Relaxed structures from a DFT study of C at the coincidence interface of Ru(0001) with Ti(0001)

They can include metastable forms and reference structures, such as a clean host or a free molecule. Learned potentials proposed many of the starting structures, and made any amorphous part.

A slab (CRu96Ti52, net moment 12.1 μB), relaxed in r2SCAN with the first 29 atoms held:
149
Lattice="10.8168 0 0 -5.4084 9.3676 0 0 0 32.56" pbc="T T F"
Ti 4.628 0.299 13.322
Ti 7.493 0.902 13.322
Ti -0.381 1.521 13.312
Ti 2.62 2.539 13.312
Ti 5.489 3.175 13.334
Ti 8.312 3.745 13.309
Ti 0.238 4.629 13.312
Ti 3.227 5.357 13.309
Ti 6.235 6.019 13.253
Ti -1.747 6.795 13.334
Ti 1.174 7.487 13.322
Ti 4.145 8.086 13.334
Ti -3.652 8.955 13.309
Ru 4.827 2.066 15.428
Ru 7.557 2.175 15.438
Ru 6.242 4.485 15.444
Ru -3.258 6.792 15.444
Ru -0.456 6.776 15.428
Ru 2.244 6.795 15.438
Ru 4.903 6.78 15.444
Ru -1.915 9.086 15.438
Ru 3.516 9.214 15.428
Ru 2.104 2.04 15.521
Ru -0.555 2.217 15.521
Ru 0.929 4.432 15.521
Ru 3.573 4.399 15.46
Ru -1.849 4.524 15.46
Ru -4.655 9.133 15.46
Ru 0.826 9.141 15.472
C 6.239 6.019 6.045
Ti 6.699 4.156 6.364
Ti 4.397 6.552 6.361
Ti -3.194 7.348 6.363
Ti 2.914 0.812 6.541
Ti 5.822 1.422 6.526
Ti 8.802 2.137 6.54
Ti 0.832 2.896 6.532
Ti 1.597 5.741 6.541
Ti -0.388 7.953 6.526
Ti 2.47 8.68 6.527
Ti 0.009 0.023 6.568
Ti 3.731 3.62 6.568
Ti -1.245 5.045 6.566
Ti 6.235 6.019 8.454
Ti 4.57 0.252 8.69
Ti 7.487 0.98 8.69
Ti -0.393 1.704 8.721
Ti 2.471 2.436 8.721
Ti 5.408 3.133 8.686
Ti 8.288 3.845 8.687
Ti 0.407 4.549 8.72
Ti 3.33 5.33 8.686
Ti -1.668 6.742 8.685
Ti 1.249 7.458 8.69
Ti 4.155 8.176 8.686
Ti -3.721 8.882 8.687
Ti 8.743 2.173 11.05
Ti 3.78 3.63 11.037
Ti 6.663 4.363 10.979
Ti -1.288 5.087 11.036
Ti 1.648 5.77 11.049
Ti 4.584 6.474 10.979
Ti -3.365 7.217 10.977
Ti 5.393 9.338 11.037
Ti 2.903 0.745 11.05
Ti 5.831 1.466 11.058
Ti 0.826 2.895 11.085
Ti -0.439 7.945 11.057
Ti 2.493 8.644 11.058
Ru 2.172 0.527 17.63
Ru 4.87 0.539 17.596
Ru 7.576 0.572 17.596
Ru 10.275 0.573 17.625
Ru 0.825 2.896 17.648
Ru 3.521 2.876 17.625
Ru 6.209 2.894 17.598
Ru 8.915 2.915 17.63
Ru -0.505 5.242 17.625
Ru 2.203 5.249 17.63
Ru 4.882 5.237 17.608
Ru 7.587 5.24 17.608
Ru -1.865 7.561 17.598
Ru 0.843 7.58 17.596
Ru 3.539 7.603 17.598
Ru 6.231 7.582 17.608
Ru -0.539 2.12 19.728
Ru 2.179 2.103 19.728
Ru 4.882 2.107 19.71
Ru 7.574 2.121 19.714
Ru -1.88 4.468 19.72
Ru 0.834 4.465 19.728
Ru 3.538 4.452 19.719
Ru 6.234 4.457 19.716
Ru -3.231 6.8 19.716
Ru -0.52 6.804 19.71
Ru 2.187 6.806 19.714
Ru 4.88 6.8 19.716
Ru -4.593 9.136 19.72
Ru -1.878 9.129 19.714
Ru 0.825 9.141 19.712
Ru 3.521 9.145 19.71
Ru 2.175 0.552 21.87
Ru 4.878 0.553 21.863
Ru 7.582 0.558 21.863
Ru 10.287 0.556 21.87
Ru 0.823 2.897 21.864
Ru 3.527 2.896 21.87
Ru 6.229 2.899 21.87
Ru 8.934 2.899 21.87
Ru -0.527 5.239 21.87
Ru 2.178 5.24 21.87
Ru 4.88 5.24 21.87
Ru 7.583 5.239 21.87
Ru -1.881 7.578 21.871
Ru 0.826 7.581 21.863
Ru 3.53 7.583 21.87
Ru 6.233 7.58 21.871
Ru -0.53 2.116 24.012
Ru 2.175 2.115 24.012
Ru 4.88 2.114 24.008
Ru 7.582 2.116 24.01
Ru -1.88 4.459 24.013
Ru 0.824 4.458 24.012
Ru 3.528 4.456 24.013
Ru 6.232 4.458 24.014
Ru -3.233 6.8 24.014
Ru -0.528 6.801 24.008
Ru 2.176 6.8 24.01
Ru 4.879 6.799 24.014
Ru -4.587 9.141 24.013
Ru -1.881 9.141 24.01
Ru 0.823 9.142 24.009
Ru 3.525 9.142 24.008
Ru 2.175 0.555 26.055
Ru 4.882 0.555 26.055
Ru 7.583 0.553 26.055
Ru 10.287 0.555 26.056
Ru 0.824 2.897 26.054
Ru 3.528 2.896 26.056
Ru 6.234 2.895 26.057
Ru 8.937 2.898 26.056
Ru -0.527 5.24 26.056
Ru 2.176 5.238 26.056
Ru 4.881 5.238 26.056
Ru 7.585 5.24 26.056
Ru -1.88 7.583 26.056
Ru 0.823 7.583 26.055
Ru 3.526 7.58 26.056
Ru 6.231 7.581 26.056

A slab (CRu96Ti52, net moment 14.4 μB), relaxed in r2SCAN with the first 29 atoms held:
149
Lattice="10.8168 0 0 -5.4084 9.3676 0 0 0 32.56" pbc="T T F"
Ti 4.628 0.299 13.322
Ti 7.493 0.902 13.322
Ti -0.381 1.521 13.312
Ti 2.62 2.539 13.312
Ti 5.489 3.175 13.334
Ti 8.312 3.745 13.309
Ti 0.238 4.629 13.312
Ti 3.227 5.357 13.309
Ti 6.235 6.019 13.253
Ti -1.747 6.795 13.334
Ti 1.174 7.487 13.322
Ti 4.145 8.086 13.334
Ti -3.652 8.955 13.309
Ru 4.827 2.066 15.428
Ru 7.557 2.175 15.438
Ru 6.242 4.485 15.444
Ru -3.258 6.792 15.444
Ru -0.456 6.776 15.428
Ru 2.244 6.795 15.438
Ru 4.903 6.78 15.444
Ru -1.915 9.086 15.438
Ru 3.516 9.214 15.428
Ru 2.104 2.04 15.521
Ru -0.555 2.217 15.521
Ru 0.929 4.432 15.521
Ru 3.573 4.399 15.46
Ru -1.849 4.524 15.46
Ru -4.655 9.133 15.46
Ru 0.826 9.141 15.472
Ti 0.013 0.011 6.499
Ti 2.93 0.741 6.516
Ti 5.844 1.444 6.516
Ti 8.758 2.157 6.515
Ti 0.844 2.888 6.511
Ti 3.751 3.608 6.499
Ti 6.671 4.329 6.499
Ti -1.233 5.047 6.499
Ti 1.662 5.769 6.516
Ti 4.587 6.489 6.498
Ti -3.318 7.216 6.499
Ti -0.406 7.941 6.515
Ti 2.502 8.649 6.516
Ti 4.583 0.25 8.682
Ti 7.501 0.97 8.682
Ti -0.392 1.686 8.683
Ti 2.501 2.426 8.683
Ti 5.41 3.135 8.662
Ti 8.328 3.847 8.662
Ti 0.414 4.559 8.682
Ti 3.336 5.296 8.662
Ti 6.25 6.013 8.659
Ti -1.655 6.725 8.661
Ti 1.256 7.451 8.682
Ti 4.177 8.177 8.662
Ti -3.731 8.896 8.663
Ti 2.905 0.751 11.046
Ti 8.761 2.171 11.046
Ti 3.797 3.631 11.025
Ti 6.686 4.318 11.013
Ti -1.288 5.091 11.023
Ti 1.651 5.757 11.045
Ti 4.55 6.479 11.014
Ti -3.328 7.248 11.013
Ti 5.399 9.325 11.025
Ti 5.835 1.464 11.055
Ti 0.834 2.892 11.071
Ti -0.431 7.938 11.055
Ti 2.504 8.643 11.056
Ru 2.173 0.528 17.631
Ru 4.87 0.54 17.604
Ru 7.578 0.572 17.604
Ru 10.274 0.573 17.626
Ru 0.825 2.897 17.648
Ru 3.521 2.875 17.625
Ru 6.21 2.893 17.596
Ru 8.915 2.914 17.632
Ru -0.504 5.243 17.625
Ru 4.881 5.237 17.608
Ru 7.587 5.24 17.608
Ru 2.202 5.25 17.631
Ru -1.865 7.562 17.596
Ru 0.843 7.579 17.604
Ru 3.538 7.603 17.596
Ru 6.231 7.583 17.608
Ru -0.54 2.12 19.73
Ru 2.18 2.104 19.73
Ru 4.878 2.108 19.715
Ru 7.577 2.122 19.72
Ru -1.877 4.468 19.719
Ru 0.833 4.467 19.729
Ru 3.535 4.451 19.718
Ru 6.233 4.458 19.713
Ru -3.232 6.8 19.713
Ru -0.519 6.802 19.716
Ru 2.185 6.804 19.72
Ru 4.88 6.8 19.713
Ru -4.592 9.139 19.719
Ru -1.88 9.133 19.72
Ru 0.825 9.142 19.707
Ru 3.523 9.148 19.715
Ru 2.176 0.553 21.875
Ru 4.877 0.554 21.867
Ru 7.582 0.559 21.868
Ru 10.285 0.557 21.875
Ru 0.823 2.898 21.868
Ru 3.528 2.896 21.875
Ru 6.228 2.901 21.854
Ru 8.933 2.899 21.875
Ru -0.528 5.241 21.875
Ru 2.177 5.242 21.875
Ru 4.879 5.242 21.862
Ru 7.581 5.239 21.862
Ru -1.882 7.578 21.854
Ru 0.826 7.582 21.868
Ru 3.531 7.584 21.854
Ru 6.233 7.581 21.862
Ru -0.533 2.116 24.016
Ru 2.177 2.115 24.016
Ru 4.879 2.113 24.018
Ru 7.582 2.116 24.019
Ru -1.881 4.459 24.009
Ru 0.823 4.461 24.016
Ru 3.526 4.458 24.009
Ru 6.231 4.465 24.01
Ru -3.239 6.798 24.009
Ru -0.528 6.803 24.018
Ru 2.173 6.802 24.019
Ru 4.884 6.797 24.01
Ru -4.588 9.143 24.009
Ru -1.879 9.142 24.02
Ru 0.822 9.143 23.973
Ru 3.524 9.144 24.018
Ru 2.177 0.553 26.062
Ru 4.794 0.606 26.122
Ru 7.668 0.605 26.12
Ru 10.283 0.553 26.064
Ru 0.822 2.898 26.054
Ru 3.531 2.896 26.064
Ru 8.931 2.898 26.064
Ru 6.233 2.959 26.051
Ru -0.53 5.245 26.064
Ru 2.175 5.244 26.064
Ru 4.879 5.239 26.053
Ru 7.584 5.24 26.054
Ru 0.823 7.484 26.121
Ru -1.936 7.553 26.051
Ru 3.579 7.55 26.051
Ru 6.23 7.583 26.053
C 0.822 9.143 27.088
